Relaxed structures: Ra2LaMoO6

Biaxial strain was applied to Ra2LaMoO6 in the (001) plane. Positive strain is tensile. The atoms and the rest of the lattice relaxed, so that the only stress is the imposed one.

Ra2LaMoO6 (Fm-3m), relaxed in r2SCAN (our DFT code):
{"group": "Fm-3m", "cell": {"a": 8.694}, "sites": [["La", "4a", 0, 0, 0], ["Mo", "4b", 0, 0, 0.5], ["O", "24e", 0, 0, 0.2737], ["Ra", "8c", 0.25, 0.25, 0.25]]}

Ra2LaMoO6 (Fm-3m), relaxed in r2SCAN+SOC (our DFT code):
{"group": "Fm-3m", "cell": {"a": 8.693}, "sites": [["La", "4a", 0, 0, 0], ["Mo", "4b", 0, 0, 0.5], ["O", "24e", 0, 0, 0.2737], ["Ra", "8c", 0.25, 0.25, 0.25]]}

Ra2LaMoO6 (Fm-3m), relaxed in SCAN+rVV10 (VASP):
{"group": "Fm-3m", "cell": {"a": 8.66}, "sites": [["La", "4a", 0, 0, 0], ["Mo", "4b", 0, 0, 0.5], ["O", "24e", 0, 0, 0.2731], ["Ra", "8c", 0.25, 0.25, 0.25]]}

Ra2LaMoO6 (Fm-3m), relaxed in HSE06 (our DFT code):
{"group": "Fm-3m", "cell": {"a": 8.659}, "sites": [["La", "4a", 0, 0, 0], ["Mo", "4b", 0, 0, 0.5], ["O", "24e", 0, 0, 0.2744], ["Ra", "8c", 0.25, 0.25, 0.25]]}

Ra2LaMoO6 (Fm-3m), -0.5% biaxial strain in the (001) plane, relaxed in r2SCAN (our DFT code):
{"group": "I4/mmm", "cell": {"a": 6.117, "c": 8.72}, "sites": [["La", "2a", 0, 0, 0], ["Mo", "2b", 0, 0, 0.5], ["O", "4e", 0, 0, 0.2739], ["O", "8h", 0.2267, 0.2267, 0.5], ["Ra", "4d", 0, 0.5, 0.25]]}

Ra2LaMoO6 (Fm-3m), -0.5% biaxial strain in the (001) plane, relaxed in PBEsol (our DFT code):
{"group": "I4/mmm", "cell": {"a": 6.072, "c": 8.654}, "sites": [["La", "2a", 0, 0, 0], ["Mo", "2b", 0, 0, 0.5], ["O", "4e", 0, 0, 0.2732], ["O", "8h", 0.2273, 0.2273, 0.5], ["Ra", "4d", 0, 0.5, 0.25]]}

Ra2LaMoO6 (Fm-3m), -0.5% biaxial strain in the (001) plane, relaxed in r2SCAN+SOC (our DFT code):
{"group": "I4/mmm", "cell": {"a": 6.116, "c": 8.719}, "sites": [["La", "2a", 0, 0, 0], ["Mo", "2b", 0, 0, 0.5], ["O", "4e", 0, 0, 0.2739], ["O", "8h", 0.2267, 0.2267, 0.5], ["Ra", "4d", 0, 0.5, 0.25]]}

Ra2LaMoO6 (Fm-3m), -0.5% biaxial strain in the (001) plane, relaxed in SCAN+rVV10 (VASP):
{"group": "I4/mmm", "cell": {"a": 6.092, "c": 8.683}, "sites": [["La", "2a", 0, 0, 0], ["Mo", "2b", 0, 0, 0.5], ["O", "4e", 0, 0, 0.2733], ["O", "8h", 0.2272, 0.2272, 0.5], ["Ra", "4d", 0, 0.5, 0.25]]}

Ra2LaMoO6 (Fm-3m), -0.5% biaxial strain in the (001) plane, relaxed in HSE06 (our DFT code):
{"group": "I4/mmm", "cell": {"a": 6.092, "c": 8.685}, "sites": [["La", "2a", 0, 0, 0], ["Mo", "2b", 0, 0, 0.5], ["O", "4e", 0, 0, 0.2745], ["O", "8h", 0.2259, 0.2259, 0.5], ["Ra", "4d", 0, 0.5, 0.25]]}

Ra2LaMoO6 (Fm-3m), -1% biaxial strain in the (001) plane, relaxed in r2SCAN (our DFT code):
{"group": "I4/mmm", "cell": {"a": 6.087, "c": 8.746}, "sites": [["La", "2a", 0, 0, 0], ["Mo", "2b", 0, 0, 0.5], ["O", "4e", 0, 0, 0.2741], ["O", "8h", 0.227, 0.227, 0.5], ["Ra", "4d", 0, 0.5, 0.25]]}

Ra2LaMoO6 (Fm-3m), -1% biaxial strain in the (001) plane, relaxed in PBEsol (our DFT code):
{"group": "I4/mmm", "cell": {"a": 6.041, "c": 8.679}, "sites": [["La", "2a", 0, 0, 0], ["Mo", "2b", 0, 0, 0.5], ["O", "4e", 0, 0, 0.2734], ["O", "8h", 0.2277, 0.2277, 0.5], ["Ra", "4d", 0, 0.5, 0.25]]}

Ra2LaMoO6 (Fm-3m), -1% biaxial strain in the (001) plane, relaxed in r2SCAN+SOC (our DFT code):
{"group": "I4/mmm", "cell": {"a": 6.086, "c": 8.745}, "sites": [["La", "2a", 0, 0, 0], ["Mo", "2b", 0, 0, 0.5], ["O", "4e", 0, 0, 0.2741], ["O", "8h", 0.227, 0.227, 0.5], ["Ra", "4d", 0, 0.5, 0.25]]}

Ra2LaMoO6 (Fm-3m), -1% biaxial strain in the (001) plane, relaxed in SCAN+rVV10 (VASP):
{"group": "I4/mmm", "cell": {"a": 6.062, "c": 8.709}, "sites": [["La", "2a", 0, 0, 0], ["Mo", "2b", 0, 0, 0.5], ["O", "4e", 0, 0, 0.2735], ["O", "8h", 0.2275, 0.2275, 0.5], ["Ra", "4d", 0, 0.5, 0.25]]}

Ra2LaMoO6 (Fm-3m), -1% biaxial strain in the (001) plane, relaxed in HSE06 (our DFT code):
{"group": "I4/mmm", "cell": {"a": 6.062, "c": 8.712}, "sites": [["La", "2a", 0, 0, 0], ["Mo", "2b", 0, 0, 0.5], ["O", "4e", 0, 0, 0.2746], ["O", "8h", 0.2262, 0.2262, 0.5], ["Ra", "4d", 0, 0.5, 0.25]]}

Ra2LaMoO6 (Fm-3m), -1.5% biaxial strain in the (001) plane, relaxed in r2SCAN (our DFT code):
{"group": "I4/mmm", "cell": {"a": 6.056, "c": 8.774}, "sites": [["La", "2a", 0, 0, 0], ["Mo", "2b", 0, 0, 0.5], ["O", "4e", 0, 0, 0.2743], ["O", "8h", 0.2273, 0.2273, 0.5], ["Ra", "4d", 0, 0.5, 0.25]]}

Ra2LaMoO6 (Fm-3m), -1.5% biaxial strain in the (001) plane, relaxed in PBEsol (our DFT code):
{"group": "I4/mmm", "cell": {"a": 6.011, "c": 8.705}, "sites": [["La", "2a", 0, 0, 0], ["Mo", "2b", 0, 0, 0.5], ["O", "4e", 0, 0, 0.2737], ["O", "8h", 0.228, 0.228, 0.5], ["Ra", "4d", 0, 0.5, 0.25]]}

Ra2LaMoO6 (Fm-3m), -1.5% biaxial strain in the (001) plane, relaxed in r2SCAN+SOC (our DFT code):
{"group": "I4/mmm", "cell": {"a": 6.055, "c": 8.772}, "sites": [["La", "2a", 0, 0, 0], ["Mo", "2b", 0, 0, 0.5], ["O", "4e", 0, 0, 0.2743], ["O", "8h", 0.2273, 0.2273, 0.5], ["Ra", "4d", 0, 0.5, 0.25]]}

Ra2LaMoO6 (Fm-3m), -1.5% biaxial strain in the (001) plane, relaxed in SCAN+rVV10 (VASP):
{"group": "I4/mmm", "cell": {"a": 6.031, "c": 8.735}, "sites": [["La", "2a", 0, 0, 0], ["Mo", "2b", 0, 0, 0.5], ["O", "4e", 0, 0, 0.2737], ["O", "8h", 0.2278, 0.2278, 0.5], ["Ra", "4d", 0, 0.5, 0.25]]}

Ra2LaMoO6 (Fm-3m), -1.5% biaxial strain in the (001) plane, relaxed in HSE06 (our DFT code):
{"group": "I4/mmm", "cell": {"a": 6.031, "c": 8.74}, "sites": [["La", "2a", 0, 0, 0], ["Mo", "2b", 0, 0, 0.5], ["O", "4e", 0, 0, 0.2747], ["O", "8h", 0.2265, 0.2265, 0.5], ["Ra", "4d", 0, 0.5, 0.25]]}

Ra2LaMoO6 (Fm-3m), -1.5% biaxial strain in the (001) plane, other dimensions held, relaxed in r2SCAN (our DFT code):
{"group": "I4/mmm", "cell": {"a": 6.056, "c": 8.695}, "sites": [["La", "2a", 0, 0, 0], ["Mo", "2b", 0, 0, 0.5], ["O", "4e", 0, 0, 0.2737], ["O", "8h", 0.2273, 0.2273, 0.5], ["Ra", "4d", 0, 0.5, 0.25]]}

Ra2LaMoO6 (Fm-3m), -1.5% biaxial strain in the (001) plane, other dimensions held, relaxed in PBEsol (our DFT code):
{"group": "I4/mmm", "cell": {"a": 6.011, "c": 8.63}, "sites": [["La", "2a", 0, 0, 0], ["Mo", "2b", 0, 0, 0.5], ["O", "4e", 0, 0, 0.2731], ["O", "8h", 0.228, 0.228, 0.5], ["Ra", "4d", 0, 0.5, 0.25]]}

Ra2LaMoO6 (Fm-3m), -1.5% biaxial strain in the (001) plane, other dimensions held, relaxed in r2SCAN+SOC (our DFT code):
{"group": "I4/mmm", "cell": {"a": 6.055, "c": 8.693}, "sites": [["La", "2a", 0, 0, 0], ["Mo", "2b", 0, 0, 0.5], ["O", "4e", 0, 0, 0.2737], ["O", "8h", 0.2273, 0.2273, 0.5], ["Ra", "4d", 0, 0.5, 0.25]]}

Ra2LaMoO6 (Fm-3m), -1.5% biaxial strain in the (001) plane, other dimensions held, relaxed in SCAN+rVV10 (VASP):
{"group": "I4/mmm", "cell": {"a": 6.031, "c": 8.659}, "sites": [["La", "2a", 0, 0, 0], ["Mo", "2b", 0, 0, 0.5], ["O", "4e", 0, 0, 0.2731], ["O", "8h", 0.2278, 0.2278, 0.5], ["Ra", "4d", 0, 0.5, 0.25]]}

Ra2LaMoO6 (Fm-3m), -1.5% biaxial strain in the (001) plane, other dimensions held, relaxed in HSE06 (our DFT code):
{"group": "I4/mmm", "cell": {"a": 6.031, "c": 8.659}, "sites": [["La", "2a", 0, 0, 0], ["Mo", "2b", 0, 0, 0.5], ["O", "4e", 0, 0, 0.2742], ["O", "8h", 0.2266, 0.2266, 0.5], ["Ra", "4d", 0, 0.5, 0.25]]}
